Relaxed structures: amorphous Si65La30Al5 oxynitride with 19% N

A learned potential made each cell by melting and quenching, and DFT then relaxed it at 0 K.

A cell of the glass, with its volume free (Al2La12N12O51Si24), relaxed in r2SCAN+rVV10:
101
Lattice="11.1657 0 0 0 11.1657 0 0 0 11.1657" pbc="T T T"
O 4.219 4.26 0.001
O 9.01 4.647 0.087
La 6.457 4.962 0.24
N 2.672 0.809 0.321
La 3.715 9.376 0.28
O 7.61 9.367 0.364
Si 8.986 10.094 0.629
Si 2.837 4.71 0.68
O 10.241 9.047 0.756
O 0.116 0.419 0.895
O 1.751 3.417 0.889
N 10.881 6.414 0.975
O 6.251 2.664 1.072
Si 9.432 5.565 1.387
Si 2.531 2.01 1.513
O 8.14 6.496 1.545
Si 10.989 7.983 1.744
O 1.422 8.347 1.933
O 5.327 9.323 1.991
O 9.044 10.963 2.026
O 2.858 5.303 2.204
O 5.447 6.155 2.163
Si 10.502 0.488 2.337
O 10.174 2.114 2.329
N 3.844 2.615 2.299
Si 5.457 2.258 2.436
O 9.6 4.559 2.654
O 5.555 0.606 2.768
O 1.583 1.569 2.769
N 3.021 10.291 2.817
La 7.15 8.065 2.87
Si 4.068 6.086 2.997
Si 4.74 10.364 3.093
O 3.58 7.619 3.209
O 10.31 8.092 3.226
Si 2.374 8.694 3.279
Si 9.924 3.221 3.532
N 0.149 10.886 3.573
Si 1.821 0.15 3.683
O 6.121 2.839 3.8
La 2.416 3.356 4.359
O 4.117 5.283 4.398
Al 11.093 9.239 4.365
O 8.784 2.622 4.512
O 0.045 3.493 4.473
O 8.086 9.607 4.487
O 5.169 9.972 4.591
O 7.339 6.468 4.733
N 1.673 8.929 4.755
O 2.531 0.722 5.004
La 6.913 0.746 5.002
La 5.994 4.411 5.439
O 10.246 9.693 5.939
O 3.976 3.042 5.976
Si 8.543 9.5 6.016
Si 7.881 6.55 6.253
La 3.446 9.987 6.414
O 5.173 0.681 6.55
La 9.761 3.17 6.622
O 8.376 8.053 6.737
O 7.815 10.664 6.834
O 0.267 0.855 6.913
O 7.296 2.682 6.858
N 8.916 5.399 6.869
Si 4.27 1.904 7.075
O 6.365 6.36 7.087
Si 11.137 10.446 7.199
O 0.904 3.399 7.394
N 1.276 9.576 7.709
O 3.022 1.099 7.759
O 5.345 8.695 7.933
Al 1.405 1.739 8.131
O 5.082 2.818 8.203
O 2.458 5.495 8.227
O 9.91 10.442 8.322
Si 6.791 2.719 8.414
Si 5.875 7.244 8.392
Si 1.466 4.255 8.697
O 9.446 2.067 8.864
La 9.171 6.189 9.021
Si 1.261 8.717 9.136
O 2.823 8.052 9.226
La 6.921 10.158 9.204
Si 9.992 0.599 9.267
O 6.784 1.34 9.267
O 7.133 4.041 9.278
O 4.752 6.383 9.288
O 2.262 3.002 9.354
Si 3.123 6.441 9.377
O 7.13 7.366 9.419
N 0.463 0.989 9.612
N 0.175 7.52 9.551
N 0.172 4.804 9.712
O 4.939 10.66 10.232
La 4.624 1.857 10.401
O 1.478 9.789 10.462
O 9.15 0.042 10.567
Si 0.591 6.261 10.597
Si 1.231 0.191 10.881
N 2.322 6.044 10.865
La 10.579 2.929 11.026

A cell of the glass, with its volume free (Al2La12N12O51Si24), relaxed in r2SCAN+rVV10:
101
Lattice="11.1111 0 0 0 11.1111 0 0 0 11.1111" pbc="T T T"
O 5.789 8.844 0.038
O 7.681 5.664 0.158
O 0.657 9.516 0.16
O 7.173 1.933 0.336
O 10.364 6.531 0.274
O 3.892 4.265 0.548
La 5.5 6.477 0.575
Si 0.471 5.505 0.661
La 4.807 1.791 0.999
La 7.714 9.641 0.997
La 8.511 3.788 1.284
O 3.557 9.937 1.347
O 1.469 6.539 1.397
O 10.983 4.504 1.854
O 6.099 10.963 1.943
N 10.473 1.939 1.98
O 4.036 7.379 2.14
La 0.073 8.439 2.096
O 9.77 10.418 2.071
O 7.196 7.663 2.286
O 2.029 2.94 2.386
Si 0.438 3.095 2.616
O 6.623 3.957 2.623
Si 3.463 8.827 2.582
Si 10.026 0.639 2.936
O 1.957 8.699 3.141
O 4.334 1.129 3.207
La 2.799 5.445 3.159
Si 5.273 10.906 3.331
O 4.393 9.593 3.669
Si 7.518 7.357 3.817
O 0.208 0.242 3.934
O 8.832 0.791 4.046
Si 7.198 4.225 4.126
O 9.065 7.988 4.11
O 0.374 3.305 4.225
O 7.803 5.784 4.161
O 4.588 5.991 4.391
N 8.601 3.379 4.546
O 6.329 10.983 4.537
La 2.574 1.747 4.66
O 3.501 3.751 4.913
O 6.558 8.057 4.902
O 1.234 5.882 4.958
Si 8.638 1.867 5.297
O 6.106 3.995 5.279
Si 4.677 4.76 5.409
Si 10.789 0.057 5.472
La 10.293 4.598 5.63
Si 9.449 8.341 5.668
O 9.781 9.926 5.72
Si 6.121 0.322 6.066
O 10.674 7.36 6.058
N 10.173 1.5 6.19
Si 1.154 6.889 6.211
O 2.155 8.132 6.151
O 1.039 10.715 6.202
N 7.266 1.571 6.299
O 4.69 8.943 6.35
O 4.607 0.762 6.404
Si 6.355 8.55 6.448
O 8.264 8.184 6.729
O 1.774 2.164 6.809
O 6.74 10.125 6.941
N 4.572 5.197 7.03
Si 3.316 8.755 7.144
Si 0.276 1.977 7.442
O 1.193 6.082 7.645
O 6.2 7.446 7.674
Si 7.084 2.409 7.795
O 8.291 3.541 7.761
Si 1.03 10.385 7.837
N 10.975 3.565 7.971
Si 4.911 6.545 7.982
O 3.592 7.462 8.144
N 2.618 9.926 8.149
O 11.1 9.19 8.254
N 5.581 2.836 8.418
Si 4.629 4.198 8.43
La 3.54 1.194 8.479
La 8.815 9.867 8.503
N 0.457 0.712 8.596
Al 1.338 4.569 8.581
O 7.615 1.194 8.833
N 3.044 3.834 8.935
Si 9.503 3.862 8.872
O 9.469 5.468 9.082
O 5.137 5.605 9.337
La 1.473 7.904 9.776
O 8.582 8.267 10.124
N 9.358 2.847 10.22
Si 8.268 1.558 10.298
Al 8.887 6.545 10.341
O 4.484 11.066 10.362
N 1.244 4.721 10.494
O 3.462 8.319 10.523
O 8.997 0.11 10.598
Si 2.703 3.747 10.647
O 2.549 2.101 10.852
La 0.34 0.686 11.043
Si 4.327 9.583 11.033

A cell of the glass, with its volume free (Al2La11N11O51Si24), relaxed in r2SCAN+rVV10:
99
Lattice="11.0979 0 0 0 11.0979 0 0 0 11.0979" pbc="T T T"
O 7.425 9.912 0.104
O 2.89 1.228 0.394
O 7.202 1.424 0.38
O 3.687 7.048 0.378
Si 4.945 3.854 0.494
O 1.583 8.769 0.617
Si 2.078 7.181 0.673
La 0.841 4.234 0.821
O 0.006 10.738 0.833
O 10.352 2.387 0.976
La 8.217 3.912 1.013
O 5.899 5.034 0.971
N 9.894 5.568 1.036
O 10.053 8.254 1.124
Si 7.458 0.009 1.232
O 4.838 2.623 1.521
Si 0.237 9.251 1.494
Si 10.471 0.92 1.612
Si 3.385 1.845 1.822
O 4.546 9.357 1.84
O 8.926 0.409 1.94
O 1.617 6.444 2.018
Si 9.421 6.92 1.953
La 5.471 7.15 1.978
O 7.781 6.857 2.241
N 2.324 3.015 2.363
N 6.513 11.044 2.593
O 3.82 0.62 2.873
O 0.25 1.007 3
O 0.634 9.158 3.023
Si 4.98 10.464 2.987
O 7.936 3.77 3.393
O 9.908 6.972 3.504
O 3.773 5.034 3.65
Si 2.62 3.805 3.796
La 7.773 1.535 4.092
O 1.162 4.577 4.212
La 0.932 7.277 4.287
Si 0.036 1.16 4.573
La 8.034 5.751 4.576
N 5.179 7.094 4.589
N 4.801 9.926 4.583
O 9.928 0.088 4.881
O 10.512 2.645 4.86
O 3.094 2.896 5.013
Si 4.372 5.691 5.038
O 5.8 2.116 5.053
Si 0.043 4.099 5.353
O 9.991 5.194 5.419
Si 5.309 8.577 5.45
La 3.751 0.8 5.6
O 1.21 0.942 5.678
O 5.503 4.731 5.794
O 6.912 8.788 5.89
O 3.068 5.698 6.02
O 0.795 8.691 6.108
Si 5.701 3.161 6.264
Si 9.442 10.986 6.452
N 8.163 0.897 6.569
O 9.298 9.217 6.569
N 0.829 4.049 6.849
O 7.204 3.417 6.962
O 4.6 8.445 6.951
Si 7.876 8.476 7.143
Si 2.067 5.164 7.224
Si 10.933 9.169 7.246
O 8.03 6.883 7.331
Si 1.115 0.741 7.424
O 4.712 2.551 7.358
N 10.816 10.851 7.459
Si 8.186 2.211 7.596
O 1.338 6.534 7.591
O 2.64 0.231 7.677
O 9.607 2.951 7.749
Si 0.028 3.326 8.258
N 0.96 1.971 8.525
O 2.873 4.585 8.519
Si 4.371 8.209 8.549
O 7.738 9.311 8.524
La 6.624 5.456 8.727
O 10.972 8.411 8.678
O 4.434 6.574 8.867
Al 1.447 7.623 8.902
O 7.537 1.816 9.015
O 2.839 8.68 8.952
La 3.239 2.25 9.169
O 11.056 4.281 9.558
N 5.337 8.998 9.652
O 5.115 0.743 9.863
O 8.222 4.726 9.893
Al 3.217 5.747 9.917
La 9.828 6.374 9.867
Si 6.976 8.893 9.95
Si 6.366 1.685 10.092
O 5.739 3.243 10.236
O 7.474 7.367 10.225
N 1.506 6.462 10.339
La 3.635 10.11 10.897
O 3.514 4.317 10.972

A cell of the glass, with its volume free (Al2La12N12O51Si24), relaxed in r2SCAN+rVV10:
101
Lattice="11.1084 0 0 0 11.1084 0 0 0 11.1084" pbc="T T T"
La 4.351 2.313 0.025
N 5.046 5.023 0.1
O 0.106 6.588 0.184
O 1.626 4.425 0.347
Si 4.28 6.523 0.304
O 1.816 10.307 0.694
N 1.509 1.974 0.981
O 9.346 1.401 1.188
La 7.446 2.972 1.319
La 1.573 8.105 1.368
O 8.056 8.106 1.439
O 3.707 0.586 1.649
Si 2.066 0.449 1.659
Si 1.877 3.53 1.663
O 3.946 7.317 1.783
O 10.487 9.365 1.901
O 3.435 3.461 2.103
La 7.926 10.511 2.177
N 6.109 1.374 2.407
N 5.365 9.731 2.69
Si 4.906 0.235 2.753
O 0.875 3.993 2.824
Si 7.697 7.38 2.806
Si 4.891 8.143 2.92
O 6.129 7.079 2.998
O 8.972 3.569 3.076
N 1.455 0.156 3.174
La 10.638 1.932 3.2
O 6.527 4.272 3.28
O 8.53 6.08 3.297
O 0.832 7.346 3.457
Si 8.009 4.621 3.825
O 8.008 8.497 4.002
O 9.286 0.043 4.062
La 4.614 3.279 4.138
La 11.022 9.396 4.064
O 4.029 0.763 4.187
O 4.071 7.986 4.333
Si 2.322 0.675 4.552
O 3.45 5.385 4.609
La 0.979 5.481 4.653
N 1.718 2.197 5.052
Si 3.593 6.816 5.36
O 10.098 2.346 5.507
O 8.069 4.578 5.464
O 6.949 2.112 5.557
Si 7.621 8.751 5.571
O 6.773 10.092 5.728
N 2.247 10.532 5.657
O 2.152 7.129 6.026
O 9.166 9.019 6.105
Si 0.477 2.348 6.19
La 8.589 0.662 6.311
Si 7.168 3.511 6.319
O 5.678 4.184 6.493
O 7.066 7.508 6.467
O 4.567 6.922 6.677
O 10.604 6.753 6.784
La 4.77 11.026 6.782
O 4.28 2.068 7.006
N 0.508 3.883 7.039
Si 1.284 10.622 6.996
O 0.348 0.888 7.087
O 0.281 9.273 7.073
Si 10.102 8.259 7.248
Si 4.503 3.58 7.544
Si 5.884 7.213 7.549
O 7.906 3.149 7.735
N 3.211 4.584 7.693
Al 10.658 5.299 7.776
O 6.77 0.3 8.207
Si 1.762 4.074 8.204
O 2.317 10.337 8.197
La 2.377 7.743 8.371
O 5.437 8.589 8.358
O 6.164 6.04 8.622
O 9.308 8.176 8.593
O 9.409 4.959 8.838
O 5.279 3.552 9.002
O 0.992 5.48 8.987
Si 8.515 3.693 9.157
O 1.55 2.975 9.37
Si 7.009 0.224 9.822
Si 5.897 4.885 9.782
O 0.945 8.799 9.887
O 9.194 2.487 9.969
Si 5.107 8.949 9.979
O 3.56 9.294 10.013
Al 2.001 10.289 10.003
N 0.08 0.631 10.121
O 2.755 0.899 10.07
O 7.392 4.308 10.183
Si 1.322 1.694 10.342
O 6.018 10.16 10.448
N 8.534 10.875 10.405
O 6.466 1.584 10.575
N 2.763 6.656 10.644
Si 9.654 1.009 10.669
Si 1.333 5.778 10.658
O 5.382 7.602 10.799
La 9.776 8.638 10.767
